Relaxed structures from a DFT study of TaCl2 adsorbed on Al-terminated Al3Ta(110)

They can include metastable forms and reference structures, such as a clean host or a free molecule. Learned potentials proposed many of the starting structures, and made any amorphous part.

A slab (Al66Cl2Ta19), relaxed in rev-vdW-DF2 with the first 48 atoms held:
87
Lattice="10.8783 0 0 -2.7196 12.8247 0 0 0 25" pbc="T T F"
Al 1.36 2.138 6
Al 4.079 2.138 6
Al 6.799 2.138 6
Al 9.518 2.138 6
Al -1.36 6.412 6
Al 1.36 6.412 6
Al 4.079 6.412 6
Al 6.799 6.412 6
Al -1.36 10.687 6
Al 1.36 10.687 6
Al 4.079 10.687 6
Al 6.799 10.687 6
Al 0 0 7.36
Ta 2.72 0 7.36
Al 5.439 0 7.36
Ta 8.159 0 7.36
Ta 0 4.275 7.36
Al 2.72 4.275 7.36
Ta 5.439 4.275 7.36
Al 8.159 4.275 7.36
Al 0 8.55 7.36
Ta 2.72 8.55 7.36
Al 5.439 8.55 7.36
Ta 8.159 8.55 7.36
Al 1.36 2.138 8.72
Al 4.079 2.138 8.72
Al 6.799 2.138 8.72
Al 9.518 2.138 8.72
Al -1.36 6.412 8.72
Al 1.36 6.412 8.72
Al 4.079 6.412 8.72
Al 6.799 6.412 8.72
Al -1.36 10.687 8.72
Al 1.36 10.687 8.72
Al 4.079 10.687 8.72
Al 6.799 10.687 8.72
Ta 0 0 10.079
Al 2.72 0 10.079
Ta 5.439 0 10.079
Al 8.159 0 10.079
Al 0 4.275 10.079
Ta 2.72 4.275 10.079
Al 5.439 4.275 10.079
Ta 8.159 4.275 10.079
Ta 0 8.55 10.079
Al 2.72 8.55 10.079
Ta 5.439 8.55 10.079
Al 8.159 8.55 10.079
Al 1.361 2.136 11.415
Al 4.079 2.137 11.415
Al 6.798 2.139 11.415
Al 9.518 2.138 11.415
Al -1.359 6.406 11.43
Al 1.362 6.412 11.41
Al 4.077 6.412 11.408
Al 6.798 6.407 11.433
Al -1.359 10.693 11.432
Al 1.362 10.688 11.408
Al 4.078 10.687 11.409
Al 6.798 10.694 11.429
Ta 8.159 8.55 12.707
Ta 0 4.281 12.796
Ta 5.437 4.288 12.794
Ta 2.72 8.55 12.785
Ta 0.002 12.811 12.794
Ta 5.438 12.819 12.795
Al 5.438 0.005 13.004
Al 2.719 4.269 13.004
Al 8.158 4.282 12.993
Al 0.001 8.548 12.974
Al 5.439 8.551 12.976
Al -2.719 12.819 12.993
Al 1.362 2.136 14.059
Al 4.079 2.137 14.055
Al 6.795 2.139 14.058
Al 9.518 2.138 14.059
Al 1.371 6.409 14.056
Al 4.066 6.41 14.056
Al 6.798 6.384 14.144
Al 9.519 6.384 14.137
Al -1.361 10.713 14.14
Al 1.372 10.688 14.056
Al 4.067 10.691 14.056
Al 6.797 10.72 14.137
Ta 8.152 8.549 15.406
Cl -0.851 8.526 16.817
Cl 6.276 8.584 16.815

A slab (Al66Cl2Ta19), relaxed in rev-vdW-DF2 with the first 48 atoms held:
87
Lattice="10.8783 0 0 -2.7196 12.8247 0 0 0 25" pbc="T T F"
Al 1.36 2.138 6
Al 4.079 2.138 6
Al 6.799 2.138 6
Al 9.518 2.138 6
Al -1.36 6.412 6
Al 1.36 6.412 6
Al 4.079 6.412 6
Al 6.799 6.412 6
Al -1.36 10.687 6
Al 1.36 10.687 6
Al 4.079 10.687 6
Al 6.799 10.687 6
Al 0 0 7.36
Ta 2.72 0 7.36
Al 5.439 0 7.36
Ta 8.159 0 7.36
Ta 0 4.275 7.36
Al 2.72 4.275 7.36
Ta 5.439 4.275 7.36
Al 8.159 4.275 7.36
Al 0 8.55 7.36
Ta 2.72 8.55 7.36
Al 5.439 8.55 7.36
Ta 8.159 8.55 7.36
Al 1.36 2.138 8.72
Al 4.079 2.138 8.72
Al 6.799 2.138 8.72
Al 9.518 2.138 8.72
Al -1.36 6.412 8.72
Al 1.36 6.412 8.72
Al 4.079 6.412 8.72
Al 6.799 6.412 8.72
Al -1.36 10.687 8.72
Al 1.36 10.687 8.72
Al 4.079 10.687 8.72
Al 6.799 10.687 8.72
Ta 0 0 10.079
Al 2.72 0 10.079
Ta 5.439 0 10.079
Al 8.159 0 10.079
Al 0 4.275 10.079
Ta 2.72 4.275 10.079
Al 5.439 4.275 10.079
Ta 8.159 4.275 10.079
Ta 0 8.55 10.079
Al 2.72 8.55 10.079
Ta 5.439 8.55 10.079
Al 8.159 8.55 10.079
Al 1.362 2.138 11.408
Al 4.078 2.138 11.41
Al 6.798 2.143 11.429
Al 9.519 2.143 11.433
Al -1.358 6.411 11.415
Al 1.36 6.412 11.415
Al 4.078 6.414 11.415
Al 6.799 6.412 11.415
Al -1.358 10.687 11.409
Al 1.358 10.687 11.409
Al 4.079 10.681 11.432
Al 6.799 10.681 11.43
Ta 8.159 0 12.707
Ta 2.72 0 12.785
Ta 0.003 4.262 12.794
Ta 5.439 4.269 12.796
Ta 2.719 8.563 12.794
Ta 8.161 8.556 12.796
Al 5.439 0.001 12.974
Al 2.721 4.28 13.004
Al 8.16 4.269 12.993
Al 0.002 8.545 13.004
Al 5.439 8.556 12.993
Al -2.719 12.823 12.976
Al 1.375 2.14 14.055
Al 4.07 2.14 14.056
Al 6.8 2.164 14.135
Al 9.521 2.168 14.143
Al -1.355 6.411 14.059
Al 1.361 6.412 14.055
Al 4.078 6.414 14.059
Al 6.801 6.413 14.06
Al -1.345 10.684 14.056
Al 1.349 10.686 14.056
Al 4.082 10.664 14.139
Al 6.802 10.654 14.139
Ta 8.181 0 15.407
Cl 6.307 0.023 16.817
Cl 7.339 12.804 16.814

A slab (Al66Cl2Ta19), relaxed in rev-vdW-DF2 with the first 48 atoms held:
87
Lattice="10.8783 0 0 -2.7196 12.8247 0 0 0 25" pbc="T T F"
Al 1.36 2.138 6
Al 4.079 2.138 6
Al 6.799 2.138 6
Al 9.518 2.138 6
Al -1.36 6.412 6
Al 1.36 6.412 6
Al 4.079 6.412 6
Al 6.799 6.412 6
Al -1.36 10.687 6
Al 1.36 10.687 6
Al 4.079 10.687 6
Al 6.799 10.687 6
Al 0 0 7.36
Ta 2.72 0 7.36
Al 5.439 0 7.36
Ta 8.159 0 7.36
Ta 0 4.275 7.36
Al 2.72 4.275 7.36
Ta 5.439 4.275 7.36
Al 8.159 4.275 7.36
Al 0 8.55 7.36
Ta 2.72 8.55 7.36
Al 5.439 8.55 7.36
Ta 8.159 8.55 7.36
Al 1.36 2.138 8.72
Al 4.079 2.138 8.72
Al 6.799 2.138 8.72
Al 9.518 2.138 8.72
Al -1.36 6.412 8.72
Al 1.36 6.412 8.72
Al 4.079 6.412 8.72
Al 6.799 6.412 8.72
Al -1.36 10.687 8.72
Al 1.36 10.687 8.72
Al 4.079 10.687 8.72
Al 6.799 10.687 8.72
Ta 0 0 10.079
Al 2.72 0 10.079
Ta 5.439 0 10.079
Al 8.159 0 10.079
Al 0 4.275 10.079
Ta 2.72 4.275 10.079
Al 5.439 4.275 10.079
Ta 8.159 4.275 10.079
Ta 0 8.55 10.079
Al 2.72 8.55 10.079
Ta 5.439 8.55 10.079
Al 8.159 8.55 10.079
Al 1.358 2.139 11.415
Al 4.079 2.138 11.415
Al 6.8 2.136 11.415
Al 9.519 2.137 11.415
Al 1.359 6.407 11.433
Al 4.08 6.406 11.428
Al 6.801 6.412 11.409
Al 9.517 6.412 11.408
Al -1.362 10.688 11.409
Al 1.359 10.693 11.429
Al 4.08 10.693 11.433
Al 6.801 10.688 11.408
Ta 2.72 8.55 12.707
Ta -0.002 4.288 12.794
Ta 5.44 4.281 12.796
Ta 8.159 8.55 12.785
Ta -0.001 12.819 12.795
Ta 5.441 12.811 12.794
Al -0.001 0.005 13.004
Al 2.719 4.281 12.993
Al 8.159 4.27 13.004
Al 5.44 8.548 12.975
Al 0 8.551 12.976
Al 2.72 12.819 12.993
Al 1.357 2.139 14.058
Al 4.079 2.137 14.06
Al 6.801 2.136 14.059
Al 9.518 2.138 14.055
Al 1.36 6.386 14.143
Al 4.08 6.383 14.135
Al 6.811 6.409 14.056
Al 9.505 6.411 14.055
Al -1.372 10.691 14.056
Al 1.358 10.719 14.136
Al 4.079 10.713 14.142
Al 6.811 10.689 14.056
Ta 2.716 8.549 15.406
Cl 4.593 8.501 16.813
Cl 0.84 8.59 16.814

A slab (Al66Cl2Ta19), relaxed in rev-vdW-DF2 with the first 48 atoms held:
87
Lattice="10.8783 0 0 -2.7196 12.8247 0 0 0 25" pbc="T T F"
Al 1.36 2.138 6
Al 4.079 2.138 6
Al 6.799 2.138 6
Al 9.518 2.138 6
Al -1.36 6.412 6
Al 1.36 6.412 6
Al 4.079 6.412 6
Al 6.799 6.412 6
Al -1.36 10.687 6
Al 1.36 10.687 6
Al 4.079 10.687 6
Al 6.799 10.687 6
Al 0 0 7.36
Ta 2.72 0 7.36
Al 5.439 0 7.36
Ta 8.159 0 7.36
Ta 0 4.275 7.36
Al 2.72 4.275 7.36
Ta 5.439 4.275 7.36
Al 8.159 4.275 7.36
Al 0 8.55 7.36
Ta 2.72 8.55 7.36
Al 5.439 8.55 7.36
Ta 8.159 8.55 7.36
Al 1.36 2.138 8.72
Al 4.079 2.138 8.72
Al 6.799 2.138 8.72
Al 9.518 2.138 8.72
Al -1.36 6.412 8.72
Al 1.36 6.412 8.72
Al 4.079 6.412 8.72
Al 6.799 6.412 8.72
Al -1.36 10.687 8.72
Al 1.36 10.687 8.72
Al 4.079 10.687 8.72
Al 6.799 10.687 8.72
Ta 0 0 10.079
Al 2.72 0 10.079
Ta 5.439 0 10.079
Al 8.159 0 10.079
Al 0 4.275 10.079
Ta 2.72 4.275 10.079
Al 5.439 4.275 10.079
Ta 8.159 4.275 10.079
Ta 0 8.55 10.079
Al 2.72 8.55 10.079
Ta 5.439 8.55 10.079
Al 8.159 8.55 10.079
Al 1.359 2.144 11.429
Al 4.08 2.143 11.433
Al 6.801 2.138 11.408
Al 9.517 2.138 11.409
Al -1.361 6.414 11.415
Al 1.36 6.412 11.415
Al 4.081 6.41 11.415
Al 6.799 6.412 11.415
Al -1.361 10.681 11.433
Al 1.36 10.681 11.429
Al 4.081 10.687 11.409
Al 6.797 10.687 11.408
Ta 2.719 0 12.707
Ta 8.159 0 12.785
Ta -0.001 4.269 12.796
Ta 5.441 4.262 12.794
Ta 2.721 8.556 12.795
Ta 8.157 8.563 12.794
Al -0.001 0.001 12.975
Al 2.72 4.269 12.993
Al 8.158 4.28 13.004
Al 5.44 8.544 13.004
Al -0.001 8.556 12.993
Al 2.72 12.823 12.976
Al 6.812 2.139 14.056
Al 9.507 2.141 14.056
Al 1.359 2.167 14.135
Al 4.08 2.165 14.143
Al 1.36 6.412 14.059
Al 4.082 6.411 14.059
Al 6.799 6.412 14.055
Al 9.516 6.414 14.058
Al -1.359 10.661 14.142
Al 1.361 10.656 14.137
Al 4.092 10.684 14.056
Al 6.786 10.686 14.056
Ta 2.723 0 15.406
Cl 0.846 0.037 16.814
Cl 1.88 12.79 16.814
